Relaxed surfaces of Ba5V5O14 (P-3m1)

Miller indices refer to the conventional cell with roughly a = 5.9 Å, c = 12.3 Å. A slab's termination, or an adsorbate's site, needn't be the most stable one. Unless it was free, the lattice is the bulk crystal's, which may come from another functional.

A (01-11) slab with H2O added as an adsorbate (20 Ba, 2 H, 57 O and 20 V atoms, net moment 28 μB), relaxed in r2SCAN+U with the first 27 atoms held:
99
Lattice="11.5464 0 0 -2.8866 13.0772 0 0 0 25.0746" pbc="T T F"
Ba 8.65 12.978 7.23
Ba 0.082 9.914 7.324
Ba 5.688 9.902 7.314
O 2.884 10.187 7.409
O 8.661 10.303 7.394
O 10.268 4.675 7.821
Ba 8.63 6.682 7.799
Ba 2.931 6.754 7.848
O 4.51 4.699 7.856
O 7.077 4.671 7.857
O 1.315 4.757 7.89
O -0.007 7.435 7.958
O 5.772 7.427 7.96
O 6.094 12.344 7.992
O -0.341 12.375 8.001
V 5.803 3.164 8.1
V -0.012 3.252 8.162
O 10.168 1.746 8.334
O 1.375 1.823 8.288
O 4.324 1.849 8.381
O 7.195 1.812 8.382
V 8.631 0.845 8.741
V 2.903 0.882 8.728
V 5.768 5.599 8.907
V 0.027 5.656 8.868
V 2.887 10.324 9.133
V 8.659 10.297 9.144
O -1.398 9.407 9.633
O 7.195 9.402 9.61
O 1.456 9.457 9.629
O 4.33 9.487 9.658
O 2.805 11.857 9.79
O 8.674 11.884 9.8
O 0.01 3.866 9.941
V 5.76 7.921 9.935
V -0.009 7.973 9.938
O 5.778 3.841 9.952
O -1.316 6.442 10.047
O 4.412 6.448 10.098
O 7.089 6.422 10.101
O 1.321 6.55 10.081
Ba 2.919 4.019 10.165
Ba 8.62 4.002 10.166
O 2.885 0.795 10.557
O 8.637 0.763 10.587
Ba 5.743 1.301 10.773
Ba 0.005 1.327 10.874
Ba 0.039 11.167 11.241
Ba 5.936 11.122 11.281
Ba 8.634 7.869 11.656
Ba 2.886 7.897 11.789
O 0.039 8.497 11.945
O 5.714 8.458 12.016
Ba 0.005 5.192 12.431
Ba 5.691 5.175 12.402
O 7.292 2.573 12.513
O 1.505 2.715 12.498
O 4.195 2.744 12.453
O 9.931 2.731 12.516
V 8.644 1.204 12.613
V 2.868 1.255 12.633
O 8.657 5.249 12.584
O 2.845 5.296 12.588
O 8.458 10.376 12.793
O 2.659 10.432 12.854
O 4.362 12.694 12.894
O -1.377 12.791 12.942
O 1.482 12.909 12.903
O 7.176 12.909 12.943
V 2.856 11.983 13.445
V 8.659 11.963 13.425
V 8.594 3.504 13.725
V 2.862 3.553 13.656
V 5.712 8.297 13.847
V 0.002 8.357 13.78
O -1.562 7.426 14.004
O 1.409 7.334 14.114
O 4.286 7.316 14.145
O 7.226 7.308 14.15
V 8.606 5.945 14.335
V 2.815 5.97 14.433
O 2.873 1.734 14.62
O 8.651 1.727 14.584
O 7.293 4.407 14.63
O -0.384 9.86 14.625
Ba 5.643 2.364 14.693
O 1.535 4.51 14.699
O 4.122 4.493 14.7
O 6.053 9.802 14.69
Ba 0.027 2.434 14.754
O 9.904 4.499 14.802
O 8.656 11.995 15.23
O 2.874 12.166 15.155
Ba 5.756 12.307 15.247
Ba 8.653 9.232 15.328
Ba -0.016 12.337 15.256
H 9.564 5.37 16.178
O 8.963 6.095 16.562
H 8.185 5.599 16.849

A (01-11) slab with H2O added as an adsorbate (20 Ba, 2 H, 57 O and 20 V atoms, net moment 28 μB), relaxed in r2SCAN+U with the first 27 atoms held:
99
Lattice="11.5464 0 0 -2.8866 13.0772 0 0 0 25.0746" pbc="T T F"
Ba 8.65 12.978 7.23
Ba 0.082 9.914 7.324
Ba 5.688 9.902 7.314
O 2.884 10.187 7.409
O 8.661 10.303 7.394
O 10.268 4.675 7.821
Ba 8.63 6.682 7.799
Ba 2.931 6.754 7.848
O 4.51 4.699 7.856
O 7.077 4.671 7.857
O 1.315 4.757 7.89
O -0.007 7.435 7.958
O 5.772 7.427 7.96
O 6.094 12.344 7.992
O -0.341 12.375 8.001
V 5.803 3.164 8.1
V -0.012 3.252 8.162
O 10.168 1.746 8.334
O 1.375 1.823 8.288
O 4.324 1.849 8.381
O 7.195 1.812 8.382
V 8.631 0.845 8.741
V 2.903 0.882 8.728
V 5.768 5.599 8.907
V 0.027 5.656 8.868
V 2.887 10.324 9.133
V 8.659 10.297 9.144
O -1.397 9.394 9.641
O 7.179 9.408 9.606
O 1.435 9.495 9.645
O 4.31 9.451 9.656
O 2.893 11.858 9.783
O 8.686 11.879 9.826
O 5.782 3.839 9.948
O 0.013 3.873 9.94
V 5.767 7.914 9.934
V -0.007 7.973 9.942
O -1.303 6.442 10.049
O 4.424 6.439 10.104
O 7.106 6.43 10.095
O 1.333 6.567 10.071
Ba 2.93 4.022 10.157
Ba 8.619 3.996 10.154
O 2.876 0.79 10.557
O 8.628 0.751 10.586
Ba 5.731 1.292 10.764
Ba 0.003 1.338 10.884
Ba -0.017 11.132 11.309
Ba 5.913 11.117 11.262
Ba 8.642 7.867 11.668
Ba 2.892 7.903 11.794
O 5.743 8.432 12.019
O 0.002 8.454 11.96
O 4.193 2.761 12.425
Ba 0.026 5.183 12.428
Ba 5.711 5.176 12.391
O 7.284 2.561 12.485
O 1.513 2.748 12.497
O 9.91 2.73 12.47
V 8.622 1.194 12.587
V 2.865 1.28 12.626
O 2.849 5.326 12.589
O 8.661 5.278 12.556
O 2.61 10.43 12.838
O 8.483 10.379 12.783
O 4.329 12.684 12.878
O 1.453 12.911 12.888
O 7.139 12.89 12.925
O -1.421 12.866 12.981
V 2.821 11.98 13.428
V 8.65 11.975 13.394
V 2.879 3.571 13.64
V 8.62 3.492 13.702
V 0.02 8.37 13.815
V 5.742 8.282 13.856
O 4.301 7.323 14.155
O 7.28 7.314 14.199
O -1.516 7.402 14.159
O 1.427 7.371 14.15
V 8.672 5.908 14.304
V 2.849 5.981 14.439
O 8.633 1.718 14.55
O -0.395 9.939 14.525
O 2.918 1.765 14.591
O 7.311 4.414 14.571
Ba 5.677 2.391 14.687
O 1.569 4.541 14.712
O 4.148 4.508 14.678
O 9.908 4.507 14.734
O 6.063 9.804 14.677
Ba 0.073 2.498 14.866
O 2.837 12.172 15.141
Ba 5.709 12.308 15.224
Ba 8.642 9.28 15.303
O 8.507 11.944 15.254
Ba 0.025 12.419 15.312
H -2.658 12.823 16.252
O 0.686 0.475 16.899
H 0.389 0.321 17.798

A (01-11) slab with H2O added as an adsorbate (20 Ba, 2 H, 57 O and 20 V atoms, net moment 28 μB), relaxed in r2SCAN+U with the first 27 atoms held:
99
Lattice="11.5464 0 0 -2.8866 13.0772 0 0 0 25.0746" pbc="T T F"
Ba 8.65 12.978 7.23
Ba 0.082 9.914 7.324
Ba 5.688 9.902 7.314
O 2.884 10.187 7.409
O 8.661 10.303 7.394
O 10.268 4.675 7.821
Ba 8.63 6.682 7.799
Ba 2.931 6.754 7.848
O 4.51 4.699 7.856
O 7.077 4.671 7.857
O 1.315 4.757 7.89
O -0.007 7.435 7.958
O 5.772 7.427 7.96
O 6.094 12.344 7.992
O -0.341 12.375 8.001
V 5.803 3.164 8.1
V -0.012 3.252 8.162
O 10.168 1.746 8.334
O 1.375 1.823 8.288
O 4.324 1.849 8.381
O 7.195 1.812 8.382
V 8.631 0.845 8.741
V 2.903 0.882 8.728
V 5.768 5.599 8.907
V 0.027 5.656 8.868
V 2.887 10.324 9.133
V 8.659 10.297 9.144
O -1.409 9.38 9.639
O 7.175 9.424 9.616
O 1.425 9.505 9.636
O 4.31 9.447 9.652
O 2.919 11.875 9.737
O 8.717 11.884 9.804
O 0.009 3.869 9.94
V 5.775 7.916 9.931
V -0.006 7.973 9.938
O 5.787 3.838 9.956
Ba 2.933 4.008 10.149
Ba 8.621 3.998 10.109
O -1.302 6.434 10.053
O 4.435 6.434 10.11
O 7.117 6.434 10.082
O 1.337 6.563 10.066
O 8.607 0.745 10.583
O 2.881 0.793 10.558
Ba 5.751 1.308 10.795
Ba 0.007 1.315 10.869
Ba -0.063 11.137 11.287
Ba 5.869 11.124 11.275
Ba 8.637 7.875 11.666
Ba 2.908 7.889 11.775
O 0.001 8.433 11.952
O 5.77 8.44 12.03
O 4.171 2.767 12.44
Ba 5.708 5.148 12.403
Ba 0.062 5.202 12.387
O 1.493 2.724 12.485
O 9.927 2.697 12.487
O 8.596 5.268 12.541
V 8.653 1.174 12.618
V 2.857 1.27 12.625
O 7.297 2.57 12.577
O 2.861 5.316 12.582
O 2.722 10.455 12.556
O 8.511 10.415 12.804
O 1.443 12.882 12.895
O 7.164 12.898 12.931
O 4.338 12.736 12.977
O -1.414 12.825 12.954
V 2.823 11.921 13.354
V 8.625 12.009 13.459
V 2.873 3.566 13.637
V 8.64 3.61 13.603
V 0.032 8.353 13.802
V 5.772 8.277 13.856
O 4.317 7.333 14.143
O 1.436 7.355 14.132
O 7.296 7.317 14.199
O -1.531 7.432 14.169
V 8.718 5.936 14.345
V 2.888 5.978 14.432
O -0.349 9.922 14.504
O 2.889 1.759 14.611
O 10.013 4.597 14.606
O 8.89 1.791 14.669
O 7.421 4.41 14.686
O 1.593 4.525 14.685
O 4.173 4.54 14.7
O 6.077 9.77 14.728
Ba 0.077 2.47 14.768
Ba 5.644 2.452 14.87
O 2.768 11.814 15.047
O 8.677 12.028 15.232
Ba 8.661 9.33 15.307
Ba 0.033 12.365 15.252
Ba 5.511 12.214 15.391
H 8.311 1.777 15.48
O 7.284 1.156 16.663
H 7.429 1.589 17.506

A (01-11) slab with H2O added as an adsorbate (20 Ba, 2 H, 57 O and 20 V atoms, net moment 28 μB), relaxed in r2SCAN+U with the first 27 atoms held:
99
Lattice="11.5464 0 0 -2.8866 13.0772 0 0 0 25.0746" pbc="T T F"
Ba 8.65 12.978 7.23
Ba 0.082 9.914 7.324
Ba 5.688 9.902 7.314
O 2.884 10.187 7.409
O 8.661 10.303 7.394
O 10.268 4.675 7.821
Ba 8.63 6.682 7.799
Ba 2.931 6.754 7.848
O 4.51 4.699 7.856
O 7.077 4.671 7.857
O 1.315 4.757 7.89
O -0.007 7.435 7.958
O 5.772 7.427 7.96
O 6.094 12.344 7.992
O -0.341 12.375 8.001
V 5.803 3.164 8.1
V -0.012 3.252 8.162
O 10.168 1.746 8.334
O 1.375 1.823 8.288
O 4.324 1.849 8.381
O 7.195 1.812 8.382
V 8.631 0.845 8.741
V 2.903 0.882 8.728
V 5.768 5.599 8.907
V 0.027 5.656 8.868
V 2.887 10.324 9.133
V 8.659 10.297 9.144
O -1.402 9.404 9.64
O 7.196 9.404 9.615
O 1.452 9.467 9.643
O 4.327 9.48 9.661
O 2.831 11.858 9.783
O 8.675 11.886 9.792
O 5.775 3.845 9.949
O 0.009 3.866 9.942
V 5.767 7.92 9.936
V -0.01 7.972 9.94
O -1.315 6.439 10.047
Ba 8.614 3.997 10.136
O 4.419 6.448 10.101
O 7.101 6.427 10.094
O 1.326 6.549 10.08
Ba 2.925 4.016 10.155
O 8.639 0.749 10.582
O 2.888 0.793 10.557
Ba 5.741 1.296 10.768
Ba 0.001 1.33 10.879
Ba 0.016 11.141 11.287
Ba 5.918 11.117 11.292
Ba 8.642 7.87 11.667
Ba 2.894 7.9 11.793
O 5.747 8.435 12.031
O 0.012 8.451 11.963
O 7.301 2.603 12.449
Ba 0.033 5.185 12.407
Ba 5.694 5.183 12.389
O 1.517 2.737 12.476
O 4.199 2.746 12.45
O 9.932 2.711 12.525
V 8.629 1.197 12.608
V 2.865 1.269 12.623
O 2.855 5.316 12.587
O 8.643 5.279 12.556
O 2.688 10.437 12.845
O 8.465 10.405 12.758
O 4.345 12.716 12.896
O -1.389 12.817 12.924
O 1.465 12.9 12.907
O 7.15 12.918 12.97
V 2.85 11.988 13.447
V 8.648 11.994 13.409
V 2.861 3.561 13.644
V 8.572 3.557 13.646
V 0.023 8.348 13.81
V 5.744 8.288 13.866
O 1.429 7.353 14.142
O 4.307 7.32 14.161
O 7.282 7.33 14.204
O -1.528 7.406 14.165
V 8.672 5.924 14.332
V 2.856 5.971 14.439
O -0.373 9.913 14.523
O 2.867 1.747 14.609
O 8.519 1.77 14.59
O 7.296 4.439 14.593
Ba 5.652 2.389 14.697
O 1.556 4.528 14.7
O 4.14 4.503 14.692
O 9.895 4.529 14.724
O 6.069 9.805 14.701
Ba 0.027 2.494 14.826
O 8.682 11.987 15.2
O 2.864 12.165 15.156
Ba 8.657 9.316 15.293
Ba 5.746 12.284 15.316
Ba -0.024 12.374 15.255
H 9.035 1.791 15.863
O 9.512 1.538 16.806
H 9.277 2.233 17.425

A (01-11) slab with H2O added as an adsorbate (20 Ba, 2 H, 57 O and 20 V atoms, net moment 28 μB), relaxed in r2SCAN+U with the first 27 atoms held:
99
Lattice="11.5464 0 0 -2.8866 13.0772 0 0 0 25.0746" pbc="T T F"
Ba 8.65 12.978 7.23
Ba 0.082 9.914 7.324
Ba 5.688 9.902 7.314
O 2.884 10.187 7.409
O 8.661 10.303 7.394
O 10.268 4.675 7.821
Ba 8.63 6.682 7.799
Ba 2.931 6.754 7.848
O 4.51 4.699 7.856
O 7.077 4.671 7.857
O 1.315 4.757 7.89
O -0.007 7.435 7.958
O 5.772 7.427 7.96
O 6.094 12.344 7.992
O -0.341 12.375 8.001
V 5.803 3.164 8.1
V -0.012 3.252 8.162
O 10.168 1.746 8.334
O 1.375 1.823 8.288
O 4.324 1.849 8.381
O 7.195 1.812 8.382
V 8.631 0.845 8.741
V 2.903 0.882 8.728
V 5.768 5.599 8.907
V 0.027 5.656 8.868
V 2.887 10.324 9.133
V 8.659 10.297 9.144
O 1.464 9.441 9.64
O 7.237 9.394 9.622
O -1.429 9.455 9.627
O 4.35 9.507 9.639
O 8.619 11.884 9.743
O 2.783 11.86 9.784
O 0 3.84 9.945
V 5.77 7.938 9.937
V 0.005 7.972 9.931
O 5.771 3.857 9.95
O -1.323 6.435 10.057
O 7.091 6.415 10.102
O 1.332 6.49 10.102
O 4.426 6.466 10.091
Ba 2.914 4.023 10.157
Ba 8.622 4.006 10.195
O 2.886 0.79 10.559
O 8.652 0.786 10.571
Ba 5.777 1.319 10.79
Ba -0.029 1.307 10.884
Ba 0.035 11.197 11.239
Ba 5.914 11.125 11.321
Ba 8.639 7.838 11.664
Ba 2.906 7.881 11.769
O 0.031 8.508 12.002
O 5.673 8.497 11.976
Ba 0.017 5.128 12.395
Ba 5.739 5.16 12.42
O 1.515 2.672 12.475
O 7.284 2.71 12.495
O 4.195 2.754 12.464
V 8.655 1.241 12.643
V 2.893 1.252 12.616
O 10.014 2.731 12.583
O 2.86 5.31 12.6
O 8.747 5.258 12.696
O 8.633 10.367 12.69
O 2.79 10.442 12.801
O 4.355 12.774 12.877
O 1.493 12.886 12.878
O -1.305 12.753 12.966
O 7.172 12.808 13.007
V 2.892 11.992 13.421
V 8.697 11.924 13.453
V 8.584 3.488 13.719
V 2.869 3.551 13.651
V 0 8.316 13.743
V 5.696 8.342 13.813
O -1.454 7.428 14.034
O 7.241 7.361 13.985
O 1.374 7.369 14.133
O 4.276 7.367 14.163
V 2.902 5.936 14.444
V 8.564 6.026 14.466
O 2.904 1.723 14.602
O 8.624 1.735 14.642
O -0.218 9.81 14.556
O 6.113 9.852 14.616
Ba 0.105 2.271 14.675
Ba 5.71 2.413 14.742
O 7.344 4.433 14.71
O 1.577 4.482 14.686
O 4.18 4.527 14.713
O 10.034 4.515 14.863
O 2.895 12.158 15.134
O 8.741 12.018 15.249
Ba 0.043 12.349 15.243
Ba 5.761 12.347 15.255
Ba 8.629 9.194 15.369
H 10.023 4.657 15.817
O 8.678 6.637 16.357
H 8.02 6.143 16.854

A (01-11) slab with H2O added as an adsorbate (20 Ba, 2 H, 57 O and 20 V atoms, net moment 28 μB), relaxed in r2SCAN+U with the first 27 atoms held:
99
Lattice="11.5464 0 0 -2.8866 13.0772 0 0 0 25.0746" pbc="T T F"
Ba 8.65 12.978 7.23
Ba 0.082 9.914 7.324
Ba 5.688 9.902 7.314
O 2.884 10.187 7.409
O 8.661 10.303 7.394
O 10.268 4.675 7.821
Ba 8.63 6.682 7.799
Ba 2.931 6.754 7.848
O 4.51 4.699 7.856
O 7.077 4.671 7.857
O 1.315 4.757 7.89
O -0.007 7.435 7.958
O 5.772 7.427 7.96
O 6.094 12.344 7.992
O -0.341 12.375 8.001
V 5.803 3.164 8.1
V -0.012 3.252 8.162
O 10.168 1.746 8.334
O 1.375 1.823 8.288
O 4.324 1.849 8.381
O 7.195 1.812 8.382
V 8.631 0.845 8.741
V 2.903 0.882 8.728
V 5.768 5.599 8.907
V 0.027 5.656 8.868
V 2.887 10.324 9.133
V 8.659 10.297 9.144
O -1.469 9.391 9.623
O 4.275 9.383 9.622
O 7.195 9.459 9.629
O 1.395 9.565 9.66
O 3.077 11.852 9.786
O 8.74 11.881 9.751
O 0.006 3.846 9.945
V 5.773 7.928 9.935
V 0.009 7.984 9.932
O 5.779 3.853 9.951
O -1.295 6.426 10.07
O 4.454 6.436 10.112
O 7.12 6.433 10.093
O 1.358 6.524 10.081
Ba 2.927 4.021 10.155
Ba 8.623 4.007 10.194
O 2.887 0.781 10.559
O 8.655 0.807 10.573
Ba 5.775 1.319 10.787
Ba -0.03 1.313 10.885
Ba 5.66 11.144 11.286
Ba -0.22 11.189 11.27
Ba 8.637 7.843 11.669
Ba 2.918 7.882 11.771
O 0.053 8.51 12.004
O 5.695 8.492 11.969
Ba 0.036 5.129 12.397
Ba 5.761 5.166 12.421
O 1.556 2.693 12.455
O 4.232 2.727 12.473
O 7.322 2.752 12.48
V 2.9 1.249 12.613
V 8.658 1.26 12.647
O 10.048 2.724 12.601
O 2.89 5.311 12.596
O 8.78 5.273 12.714
O 8.818 10.378 12.709
O 3.092 10.452 12.814
O 1.412 12.749 12.854
O 4.269 12.92 12.899
O 7.077 12.736 12.977
O -1.411 12.855 12.99
V 2.892 11.998 13.424
V 8.631 11.934 13.453
V 2.901 3.553 13.646
V 8.61 3.505 13.726
V 0.023 8.316 13.745
V 5.713 8.354 13.808
O -1.434 7.44 14.045
O 7.258 7.37 13.991
O 1.397 7.365 14.127
O 4.297 7.372 14.164
V 2.927 5.935 14.44
V 8.587 6.042 14.485
O 2.931 1.72 14.598
O 8.638 1.743 14.645
O -0.16 9.814 14.556
O 6.148 9.861 14.608
Ba 0.141 2.277 14.674
Ba 5.747 2.415 14.739
O 7.376 4.443 14.725
O 1.604 4.48 14.687
O 4.21 4.527 14.705
O 10.054 4.526 14.879
O 2.863 12.169 15.135
Ba 0.027 12.357 15.231
O 8.659 12.035 15.25
Ba 5.747 12.35 15.263
Ba 8.649 9.215 15.371
H 10.046 4.635 15.836
O 8.716 6.694 16.368
H 8.08 6.214 16.905

A (01-11) slab (20 Ba, 56 O and 20 V atoms, net moment 28 μB), relaxed in r2SCAN+U with the first 27 atoms held:
96
Lattice="11.5464 0 0 -2.8866 13.0772 0 0 0 25.0746" pbc="T T F"
Ba 8.65 12.978 7.23
Ba 0.082 9.914 7.324
Ba 5.688 9.902 7.314
O 2.884 10.187 7.409
O 8.661 10.303 7.394
O 10.268 4.675 7.821
Ba 8.63 6.682 7.799
Ba 2.931 6.754 7.848
O 4.51 4.699 7.856
O 7.077 4.671 7.857
O 1.315 4.757 7.89
O -0.007 7.435 7.958
O 5.772 7.427 7.96
O 6.094 12.344 7.992
O -0.341 12.375 8.001
V 5.803 3.164 8.1
V -0.012 3.252 8.162
O 10.168 1.746 8.334
O 1.375 1.823 8.288
O 4.324 1.849 8.381
O 7.195 1.812 8.382
V 8.631 0.845 8.741
V 2.903 0.882 8.728
V 5.768 5.599 8.907
V 0.027 5.656 8.868
V 2.887 10.324 9.133
V 8.659 10.297 9.144
O -1.467 9.394 9.631
O 4.283 9.394 9.639
O 7.197 9.455 9.635
O 1.401 9.552 9.661
O 3.042 11.855 9.782
O 8.735 11.879 9.756
O 0.008 3.852 9.944
O 5.774 3.858 9.949
V 5.78 7.928 9.937
V 0.011 7.981 9.935
O -1.295 6.433 10.065
O 4.455 6.44 10.112
O 7.125 6.437 10.075
O 1.361 6.526 10.081
Ba 2.924 4.026 10.161
Ba 8.616 3.998 10.168
O 2.879 0.792 10.56
O 8.639 0.77 10.561
Ba 5.761 1.315 10.785
Ba -0.025 1.329 10.892
Ba 5.666 11.115 11.312
Ba -0.18 11.183 11.28
Ba 8.63 7.866 11.666
Ba 2.934 7.879 11.785
O 5.774 8.422 12.026
O 0.031 8.469 12.025
O 7.312 2.729 12.44
Ba 0.028 5.136 12.384
Ba 5.755 5.155 12.406
O 1.53 2.724 12.485
O 4.209 2.748 12.465
O 10.009 2.722 12.535
V 8.636 1.23 12.612
V 2.88 1.273 12.622
O 2.881 5.333 12.609
O 8.703 5.345 12.585
O 8.803 10.392 12.749
O 3.024 10.45 12.79
O 1.41 12.787 12.866
O 4.266 12.892 12.895
O 7.062 12.726 12.956
O -1.384 12.847 12.968
V 2.873 11.995 13.424
V 8.636 12.006 13.427
V 8.617 3.478 13.699
V 2.882 3.565 13.659
V 0.035 8.31 13.771
V 5.774 8.31 13.872
O -1.408 7.406 14.136
O 1.433 7.407 14.158
O 4.333 7.355 14.202
O 7.334 7.375 14.24
V 8.679 5.905 14.348
V 2.94 5.953 14.455
O -0.175 9.829 14.548
O 2.918 1.747 14.608
O 8.629 1.74 14.619
O 7.335 4.454 14.624
O 6.158 9.871 14.604
Ba 5.743 2.42 14.714
O 1.598 4.536 14.709
O 4.195 4.523 14.711
Ba 0.022 2.496 14.792
O 9.913 4.528 14.77
O 2.857 12.162 15.138
Ba 8.686 9.373 15.243
O 8.659 12.086 15.232
Ba 0.016 12.412 15.235
Ba 5.732 12.364 15.252

A (01-11) slab with NH3 added as an adsorbate (20 Ba, 3 H, 1 N, 56 O and 20 V atoms, net moment 28 μB), relaxed in r2SCAN+U with the first 27 atoms held:
100
Lattice="11.5464 0 0 -2.8866 13.0772 0 0 0 25.0746" pbc="T T F"
Ba 8.65 12.978 7.23
Ba 0.082 9.914 7.324
Ba 5.688 9.902 7.314
O 2.884 10.187 7.409
O 8.661 10.303 7.394
O 10.268 4.675 7.821
Ba 8.63 6.682 7.799
Ba 2.931 6.754 7.848
O 4.51 4.699 7.856
O 7.077 4.671 7.857
O 1.315 4.757 7.89
O -0.007 7.435 7.958
O 5.772 7.427 7.96
O 6.094 12.344 7.992
O -0.341 12.375 8.001
V 5.803 3.164 8.1
V -0.012 3.252 8.162
O 10.168 1.746 8.334
O 1.375 1.823 8.288
O 4.324 1.849 8.381
O 7.195 1.812 8.382
V 8.631 0.845 8.741
V 2.903 0.882 8.728
V 5.768 5.599 8.907
V 0.027 5.656 8.868
V 2.887 10.324 9.133
V 8.659 10.297 9.144
O -1.393 9.406 9.645
O 7.193 9.398 9.611
O 1.452 9.468 9.643
O 4.324 9.477 9.661
O 2.832 11.859 9.781
O 8.666 11.885 9.803
O 0.012 3.872 9.939
V 5.765 7.917 9.935
V -0.009 7.972 9.943
O 5.777 3.841 9.95
O -1.311 6.441 10.049
Ba 8.617 3.999 10.15
O 4.416 6.446 10.102
O 7.099 6.428 10.097
O 1.326 6.556 10.079
Ba 2.924 4.021 10.155
O 8.627 0.746 10.582
O 2.888 0.793 10.559
Ba 5.732 1.294 10.762
Ba 0.006 1.325 10.86
Ba 0.03 11.135 11.306
Ba 5.943 11.115 11.277
Ba 8.639 7.874 11.67
Ba 2.892 7.904 11.798
O 0.008 8.443 11.966
O 5.742 8.432 12.028
O 4.176 2.771 12.446
Ba 0.021 5.198 12.408
Ba 5.694 5.182 12.395
O 7.272 2.555 12.491
O 1.492 2.721 12.481
O 9.909 2.734 12.464
V 8.631 1.197 12.585
V 2.863 1.272 12.628
O 2.843 5.322 12.593
O 8.632 5.276 12.558
O 2.609 10.446 12.845
O 8.482 10.396 12.786
O 4.36 12.677 12.885
O -1.375 12.825 12.943
O 1.487 12.943 12.912
O 7.173 12.918 12.924
V 2.845 11.991 13.443
V 8.665 11.996 13.409
V 2.848 3.57 13.644
V 8.588 3.504 13.695
V 0.019 8.342 13.819
V 5.741 8.29 13.865
O 1.425 7.346 14.153
O 4.303 7.321 14.163
O 7.277 7.327 14.213
O -1.53 7.397 14.157
V 8.664 5.913 14.309
V 2.86 5.969 14.447
O 8.652 1.733 14.556
O 2.869 1.77 14.619
O 7.296 4.412 14.582
O -0.382 9.896 14.553
Ba -0.014 2.441 14.712
Ba 5.663 2.376 14.675
O 1.553 4.507 14.693
O 4.138 4.502 14.708
O 9.9 4.506 14.716
O 6.065 9.819 14.676
O 8.632 12.038 15.216
O 2.883 12.179 15.152
Ba 5.748 12.322 15.235
Ba 8.649 9.321 15.293
Ba -0.006 12.357 15.312
H 2.842 1.87 16.54
N 2.83 1.391 17.456
H 2.02 1.732 17.963
H 3.627 1.73 17.983

A (01-11) slab with NH3 added as an adsorbate (20 Ba, 3 H, 1 N, 56 O and 20 V atoms, net moment 28 μB), relaxed in r2SCAN+U with the first 27 atoms held:
100
Lattice="11.5464 0 0 -2.8866 13.0772 0 0 0 25.0746" pbc="T T F"
Ba 8.65 12.978 7.23
Ba 0.082 9.914 7.324
Ba 5.688 9.902 7.314
O 2.884 10.187 7.409
O 8.661 10.303 7.394
O 10.268 4.675 7.821
Ba 8.63 6.682 7.799
Ba 2.931 6.754 7.848
O 4.51 4.699 7.856
O 7.077 4.671 7.857
O 1.315 4.757 7.89
O -0.007 7.435 7.958
O 5.772 7.427 7.96
O 6.094 12.344 7.992
O -0.341 12.375 8.001
V 5.803 3.164 8.1
V -0.012 3.252 8.162
O 10.168 1.746 8.334
O 1.375 1.823 8.288
O 4.324 1.849 8.381
O 7.195 1.812 8.382
V 8.631 0.845 8.741
V 2.903 0.882 8.728
V 5.768 5.599 8.907
V 0.027 5.656 8.868
V 2.887 10.324 9.133
V 8.659 10.297 9.144
O -1.399 9.402 9.642
O 7.194 9.403 9.617
O 1.453 9.464 9.64
O 4.327 9.481 9.664
O 2.823 11.858 9.783
O 8.68 11.886 9.795
O 0.011 3.869 9.94
V 5.767 7.919 9.936
V -0.009 7.971 9.941
O 5.778 3.843 9.952
Ba 8.617 4.001 10.146
O -1.313 6.439 10.05
O 4.418 6.448 10.103
O 7.101 6.427 10.097
O 1.326 6.553 10.081
Ba 2.924 4.019 10.153
O 8.63 0.745 10.582
O 2.885 0.794 10.557
Ba 5.74 1.294 10.761
Ba -0.001 1.323 10.859
Ba 0.019 11.14 11.282
Ba 5.932 11.112 11.301
Ba 8.638 7.873 11.67
Ba 2.896 7.903 11.795
O 0.012 8.448 11.965
O 5.747 8.433 12.035
O 4.181 2.759 12.442
Ba 0.022 5.197 12.404
Ba 5.699 5.184 12.396
O 7.276 2.562 12.492
O 1.494 2.72 12.478
O 9.909 2.728 12.471
V 8.633 1.205 12.597
V 2.862 1.268 12.615
O 2.846 5.317 12.59
O 8.636 5.276 12.565
O 2.669 10.443 12.844
O 8.462 10.409 12.778
O 4.355 12.71 12.899
O -1.373 12.807 12.93
O 1.476 12.916 12.894
O 7.167 12.931 12.943
V 2.851 11.994 13.441
V 8.652 12.005 13.418
V 2.851 3.561 13.644
V 8.586 3.516 13.697
V 0.022 8.346 13.812
V 5.743 8.288 13.874
O 4.306 7.314 14.162
O 7.282 7.326 14.215
O -1.527 7.405 14.164
O 1.427 7.352 14.152
V 8.671 5.919 14.32
V 2.854 5.965 14.44
O -0.376 9.911 14.53
O 2.87 1.744 14.602
O 8.646 1.771 14.585
O 7.299 4.415 14.595
Ba 0.016 2.447 14.722
Ba 5.638 2.377 14.678
O 1.549 4.513 14.687
O 4.137 4.499 14.7
O 9.903 4.512 14.726
O 6.07 9.808 14.697
O 8.675 12.055 15.216
O 2.853 12.188 15.15
Ba -0.014 12.37 15.248
Ba 8.65 9.327 15.284
Ba 5.726 12.323 15.302
H 8.614 1.878 16.537
N 8.608 1.368 17.435
H 7.776 1.657 17.939
H 9.384 1.719 17.984
